Relaxed structures: P63/mmc C(0001) on Fm-3m MgS(100)

21 cells of C(0001) on 8 of MgS(100), with [11-20] along [011]; the film is strained by −0.6% and −1.6% in the plane and +0.2% along its normal. The learned potential PET-MAD placed the film on the substrate, for up to three pairs of terminations. DFT then relaxed up to 6 Å on each side of the interface, with the rest of the substrate held and the rest of the film rigid, and the same atoms of each slab alone.

The interface (C168Mg56S56), relaxed in r2SCAN+rVV10:
280
Lattice="-7.3259 0 0 -3.6629 -14.6518 0 0 0 43.2" pbc="T T F"
S -9.159 -12.824 6.764
S -5.496 -12.824 6.764
S -9.159 -9.161 6.764
S -5.496 -9.161 6.764
S -5.496 -5.498 6.764
S -1.833 -5.498 6.764
S -5.496 -1.835 6.764
S -1.833 -1.835 6.764
Mg -7.329 -10.99 6.947
Mg -3.666 -10.99 6.947
Mg -7.329 -7.327 6.947
Mg -3.666 -7.327 6.947
Mg -7.329 -3.664 6.947
Mg -3.666 -3.664 6.947
Mg -3.666 -0.001 6.947
Mg -0.003 -0.001 6.947
Mg -9.158 -12.821 9.375
Mg -5.495 -12.821 9.375
Mg -9.158 -9.158 9.375
Mg -5.495 -9.158 9.375
Mg -5.495 -5.495 9.375
Mg -1.832 -5.495 9.375
Mg -5.495 -1.832 9.375
Mg -1.832 -1.832 9.375
S -7.327 -10.992 9.455
S -3.664 -10.992 9.455
S -7.327 -7.329 9.455
S -3.664 -7.329 9.455
S -7.327 -3.666 9.455
S -3.664 -3.666 9.455
S -3.664 -0.003 9.455
S -0.001 -0.003 9.455
S -9.157 -12.82 12.019
S -5.494 -12.82 12.019
Mg -7.326 -10.989 12.019
Mg -3.663 -10.989 12.019
S -9.157 -9.157 12.019
S -5.494 -9.157 12.019
Mg -7.326 -7.326 12.019
Mg -3.663 -7.326 12.019
S -5.494 -5.494 12.019
S -1.832 -5.494 12.019
Mg -7.326 -3.663 12.019
Mg -3.663 -3.663 12.019
S -5.494 -1.831 12.019
S -1.831 -1.831 12.019
Mg -3.663 0 12.019
Mg 0 0 12.019
Mg -9.157 -12.82 14.609
Mg -5.494 -12.82 14.609
S -7.326 -10.989 14.609
S -3.663 -10.989 14.609
Mg -9.157 -9.157 14.609
Mg -5.494 -9.157 14.609
S -7.326 -7.326 14.609
S -3.663 -7.326 14.609
Mg -5.494 -5.494 14.609
Mg -1.832 -5.494 14.609
S -7.326 -3.663 14.609
S -3.663 -3.663 14.609
Mg -5.494 -1.831 14.609
Mg -1.831 -1.831 14.609
S -3.663 0 14.609
S 0 0 14.609
S -9.157 -12.82 17.199
S -5.494 -12.82 17.199
Mg -7.326 -10.989 17.199
Mg -3.663 -10.989 17.199
S -9.157 -9.157 17.199
S -5.494 -9.157 17.199
Mg -7.326 -7.326 17.199
Mg -3.663 -7.326 17.199
S -5.494 -5.494 17.199
S -1.832 -5.494 17.199
Mg -7.326 -3.663 17.199
Mg -3.663 -3.663 17.199
S -5.494 -1.831 17.199
S -1.831 -1.831 17.199
Mg -3.663 0 17.199
Mg 0 0 17.199
Mg -9.157 -12.821 19.843
Mg -5.494 -12.821 19.843
S -7.326 -10.989 19.781
S -3.663 -10.989 19.78
Mg -9.157 -9.157 19.841
Mg -5.494 -9.157 19.842
S -7.326 -7.326 19.781
S -3.663 -7.326 19.78
Mg -5.494 -5.494 19.843
Mg -1.831 -5.494 19.842
S -7.326 -3.663 19.783
S -3.663 -3.663 19.783
Mg -5.494 -1.832 19.844
Mg -1.831 -1.831 19.844
S -3.663 0 19.784
S 0 0 19.783
Mg -3.663 -14.65 22.295
Mg -7.326 -10.988 22.291
Mg -3.663 -10.987 22.289
Mg -7.326 -7.327 22.291
Mg -3.663 -7.328 22.288
Mg -7.326 -3.664 22.296
Mg -3.663 -3.666 22.294
Mg -3.663 0.001 22.296
S -9.158 -12.82 22.467
S -5.494 -12.817 22.467
S -9.158 -9.157 22.465
S -5.494 -9.157 22.465
S -5.494 -5.498 22.467
S -1.832 -5.494 22.467
S -5.494 -1.834 22.47
S -1.832 -1.829 22.47
C -8.965 -14.068 25.94
C -6.523 -14.062 25.935
C -4.081 -14.065 25.932
C -6.524 -12.665 25.945
C -4.083 -12.666 25.943
C -7.748 -11.973 25.948
C -7.739 -10.573 25.949
C -4.079 -9.876 25.948
C -4.082 -8.478 25.949
C -7.743 -6.385 25.949
C -6.521 -5.69 25.947
C -4.082 -5.69 25.944
C -6.527 -4.293 25.937
C -4.081 -4.292 25.933
C -1.641 -4.295 25.942
C -7.748 -3.597 25.932
C -5.304 -3.601 25.94
C -2.86 -3.596 25.936
C -7.743 -2.198 25.938
C -5.302 -2.205 25.943
C -2.861 -2.199 25.939
C -6.52 -1.507 25.939
C -4.083 -1.507 25.937
C -1.639 -1.505 25.943
C -6.524 -0.11 25.934
C -4.079 -0.109 25.932
C -1.64 -0.108 25.938
C -8.967 -12.672 25.95
C -10.186 -11.973 25.95
C -5.303 -11.97 25.953
C -5.3 -10.573 25.955
C -2.859 -10.574 25.95
C -8.962 -9.88 25.957
C -6.52 -9.874 25.95
C -8.969 -8.483 25.958
C -6.527 -8.477 25.951
C -7.75 -7.784 25.951
C -5.304 -7.785 25.956
C -2.861 -7.783 25.952
C -5.301 -6.387 25.954
C -2.86 -6.384 25.951
C -1.638 -5.691 25.951
C -8.96 -14.042 29.302
C -6.522 -14.037 29.303
C -4.08 -14.039 29.302
C -10.182 -13.349 29.305
C -7.743 -13.341 29.304
C -5.301 -13.343 29.303
C -10.184 -11.952 29.309
C -7.742 -11.944 29.308
C -5.3 -11.945 29.308
C -8.965 -11.254 29.309
C -6.52 -11.251 29.31
C -4.077 -11.254 29.309
C -8.958 -9.857 29.313
C -6.519 -9.853 29.312
C -4.077 -9.856 29.312
C -7.739 -9.158 29.313
C -5.297 -9.16 29.313
C -2.854 -9.164 29.312
C -7.738 -7.761 29.312
C -5.297 -7.762 29.312
C -2.856 -7.766 29.311
C -8.961 -7.07 29.311
C -6.517 -7.066 29.31
C -4.075 -7.068 29.311
C -6.517 -5.669 29.308
C -4.074 -5.67 29.308
C -1.632 -5.672 29.308
C -7.739 -4.974 29.306
C -5.295 -4.974 29.306
C -2.853 -4.976 29.305
C -7.74 -3.576 29.302
C -5.296 -3.576 29.302
C -2.857 -3.579 29.301
C -6.518 -2.881 29.3
C -4.076 -2.878 29.301
C -1.636 -2.881 29.301
C -6.526 -1.483 29.3
C -4.08 -1.48 29.3
C -1.64 -1.483 29.3
C -5.304 -0.788 29.3
C -2.859 -0.784 29.299
C -0.42 -0.785 29.3
C -8.972 -14.079 32.642
C -6.53 -14.079 32.642
C -4.088 -14.079 32.642
C -8.972 -12.682 32.642
C -6.53 -12.682 32.642
C -4.088 -12.682 32.642
C -10.193 -11.986 32.642
C -7.751 -11.986 32.642
C -5.309 -11.986 32.642
C -7.751 -10.589 32.642
C -5.309 -10.589 32.642
C -2.867 -10.589 32.642
C -8.972 -9.893 32.642
C -6.53 -9.893 32.642
C -4.088 -9.893 32.642
C -8.972 -8.495 32.642
C -6.53 -8.495 32.642
C -4.088 -8.495 32.642
C -7.751 -7.8 32.642
C -5.309 -7.8 32.642
C -2.867 -7.8 32.642
C -7.751 -6.402 32.642
C -5.309 -6.402 32.642
C -2.867 -6.402 32.642
C -6.53 -5.707 32.642
C -4.088 -5.707 32.642
C -1.646 -5.707 32.642
C -6.53 -4.309 32.642
C -4.088 -4.309 32.642
C -1.646 -4.309 32.642
C -7.751 -3.614 32.642
C -5.309 -3.614 32.642
C -2.867 -3.614 32.642
C -7.751 -2.216 32.642
C -5.309 -2.216 32.642
C -2.867 -2.216 32.642
C -6.53 -1.52 32.642
C -4.088 -1.52 32.642
C -1.646 -1.52 32.642
C -6.53 -0.123 32.642
C -4.088 -0.123 32.642
C -1.646 -0.123 32.642
C -8.996 -14.114 36.166
C -6.554 -14.114 36.166
C -4.112 -14.114 36.166
C -10.217 -13.418 36.165
C -7.775 -13.418 36.165
C -5.333 -13.418 36.165
C -10.217 -12.021 36.166
C -7.775 -12.021 36.166
C -5.333 -12.021 36.166
C -8.996 -11.325 36.165
C -6.554 -11.325 36.165
C -4.112 -11.325 36.165
C -8.996 -9.927 36.166
C -6.554 -9.927 36.166
C -4.112 -9.927 36.166
C -7.775 -9.232 36.165
C -5.333 -9.232 36.165
C -2.891 -9.232 36.165
C -7.775 -7.834 36.166
C -5.333 -7.834 36.166
C -2.891 -7.834 36.166
C -8.996 -7.138 36.165
C -6.554 -7.138 36.165
C -4.112 -7.138 36.165
C -6.554 -5.741 36.166
C -4.112 -5.741 36.166
C -1.67 -5.741 36.166
C -7.775 -5.045 36.165
C -5.333 -5.045 36.165
C -2.891 -5.045 36.165
C -7.775 -3.648 36.166
C -5.333 -3.648 36.166
C -2.891 -3.648 36.166
C -6.554 -2.952 36.165
C -4.112 -2.952 36.165
C -1.67 -2.952 36.165
C -6.554 -1.555 36.166
C -4.112 -1.555 36.166
C -1.67 -1.555 36.166
C -5.333 -0.859 36.165
C -2.891 -0.859 36.165
C -0.449 -0.859 36.165

The strained slab of P63/mmc C(0001) alone (C168), relaxed in r2SCAN+rVV10:
168
Lattice="-7.3259 0 0 -3.6629 -14.6518 0 0 0 24" pbc="T T F"
C -8.926 -14.031 7.011
C -6.482 -14.036 7.01
C -4.042 -14.029 7.01
C -8.921 -12.634 7.012
C -6.484 -12.638 7.012
C -4.039 -12.632 7.012
C -10.143 -11.939 7.01
C -7.701 -11.936 7.01
C -5.263 -11.942 7.01
C -7.703 -10.539 7.011
C -5.26 -10.544 7.011
C -2.821 -10.541 7.011
C -8.926 -9.846 7.01
C -6.481 -9.847 7.011
C -4.041 -9.844 7.01
C -8.922 -8.448 7.011
C -6.484 -8.449 7.011
C -4.039 -8.446 7.011
C -7.702 -7.751 7.01
C -5.262 -7.755 7.01
C -2.818 -7.753 7.01
C -7.703 -6.353 7.012
C -5.261 -6.356 7.011
C -2.821 -6.355 7.011
C -6.481 -5.659 7.011
C -4.041 -5.659 7.011
C -1.6 -5.659 7.01
C -6.484 -4.262 7.011
C -4.042 -4.262 7.011
C -1.599 -4.262 7.011
C -7.704 -3.568 7.01
C -5.263 -3.567 7.01
C -2.821 -3.57 7.01
C -7.704 -2.17 7.012
C -5.261 -2.169 7.012
C -2.821 -2.172 7.012
C -6.483 -1.473 7.01
C -4.04 -1.474 7.01
C -1.6 -1.476 7.01
C -6.484 -0.075 7.011
C -4.042 -0.076 7.011
C -1.597 -0.078 7.011
C -8.916 -13.999 10.379
C -6.475 -13.997 10.379
C -4.032 -13.998 10.379
C -10.137 -13.303 10.379
C -7.696 -13.303 10.379
C -5.253 -13.303 10.379
C -10.138 -11.905 10.379
C -7.694 -11.905 10.379
C -5.255 -11.906 10.379
C -8.916 -11.211 10.379
C -6.475 -11.209 10.379
C -4.034 -11.211 10.379
C -8.916 -9.813 10.379
C -6.476 -9.811 10.379
C -4.032 -9.813 10.379
C -7.697 -9.115 10.379
C -5.253 -9.119 10.379
C -2.811 -9.118 10.379
C -7.697 -7.717 10.379
C -5.253 -7.721 10.379
C -2.815 -7.72 10.379
C -8.92 -7.025 10.379
C -6.474 -7.025 10.379
C -4.035 -7.022 10.379
C -6.477 -5.627 10.379
C -4.034 -5.625 10.379
C -1.59 -5.628 10.379
C -7.697 -4.93 10.379
C -5.257 -4.932 10.379
C -2.812 -4.933 10.379
C -7.696 -3.532 10.379
C -5.254 -3.534 10.379
C -2.815 -3.535 10.379
C -6.475 -2.837 10.379
C -4.034 -2.836 10.379
C -1.593 -2.84 10.379
C -6.476 -1.439 10.379
C -4.032 -1.438 10.379
C -1.591 -1.442 10.379
C -5.255 -0.745 10.379
C -2.811 -0.744 10.379
C -0.371 -0.744 10.379
C -8.922 -14.028 13.723
C -6.48 -14.028 13.723
C -4.038 -14.028 13.723
C -8.922 -12.631 13.723
C -6.48 -12.631 13.723
C -4.038 -12.631 13.723
C -10.143 -11.935 13.723
C -7.701 -11.935 13.723
C -5.259 -11.935 13.723
C -7.701 -10.538 13.723
C -5.259 -10.538 13.723
C -2.817 -10.538 13.723
C -8.922 -9.842 13.723
C -6.48 -9.842 13.723
C -4.038 -9.842 13.723
C -8.921 -8.445 13.723
C -6.48 -8.445 13.723
C -4.038 -8.445 13.723
C -7.701 -7.749 13.723
C -5.259 -7.749 13.723
C -2.817 -7.749 13.723
C -7.701 -6.352 13.723
C -5.259 -6.352 13.723
C -2.817 -6.352 13.723
C -6.48 -5.656 13.723
C -4.038 -5.656 13.723
C -1.596 -5.656 13.723
C -6.48 -4.259 13.723
C -4.038 -4.259 13.723
C -1.596 -4.259 13.723
C -7.701 -3.563 13.723
C -5.259 -3.563 13.723
C -2.817 -3.563 13.723
C -7.701 -2.166 13.723
C -5.259 -2.166 13.723
C -2.817 -2.166 13.723
C -6.48 -1.47 13.723
C -4.038 -1.47 13.723
C -1.596 -1.47 13.723
C -6.48 -0.072 13.723
C -4.038 -0.072 13.723
C -1.596 -0.072 13.723
C -8.946 -14.063 17.248
C -6.504 -14.063 17.248
C -4.062 -14.063 17.248
C -10.167 -13.367 17.247
C -7.725 -13.367 17.247
C -5.283 -13.367 17.247
C -10.167 -11.97 17.248
C -7.725 -11.97 17.248
C -5.283 -11.97 17.248
C -8.946 -11.274 17.247
C -6.504 -11.274 17.247
C -4.062 -11.274 17.247
C -8.946 -9.877 17.248
C -6.504 -9.877 17.248
C -4.062 -9.877 17.248
C -7.725 -9.181 17.247
C -5.283 -9.181 17.247
C -2.841 -9.181 17.247
C -7.725 -7.784 17.248
C -5.283 -7.784 17.248
C -2.841 -7.784 17.248
C -8.946 -7.088 17.247
C -6.504 -7.088 17.247
C -4.062 -7.088 17.247
C -6.504 -5.691 17.248
C -4.062 -5.691 17.248
C -1.62 -5.691 17.248
C -7.725 -4.995 17.247
C -5.283 -4.995 17.247
C -2.841 -4.995 17.247
C -7.725 -3.597 17.248
C -5.283 -3.597 17.248
C -2.841 -3.597 17.248
C -6.504 -2.902 17.247
C -4.062 -2.902 17.247
C -1.62 -2.902 17.247
C -6.504 -1.504 17.248
C -4.062 -1.504 17.248
C -1.62 -1.504 17.248
C -5.283 -0.808 17.247
C -2.841 -0.808 17.247
C -0.399 -0.808 17.247
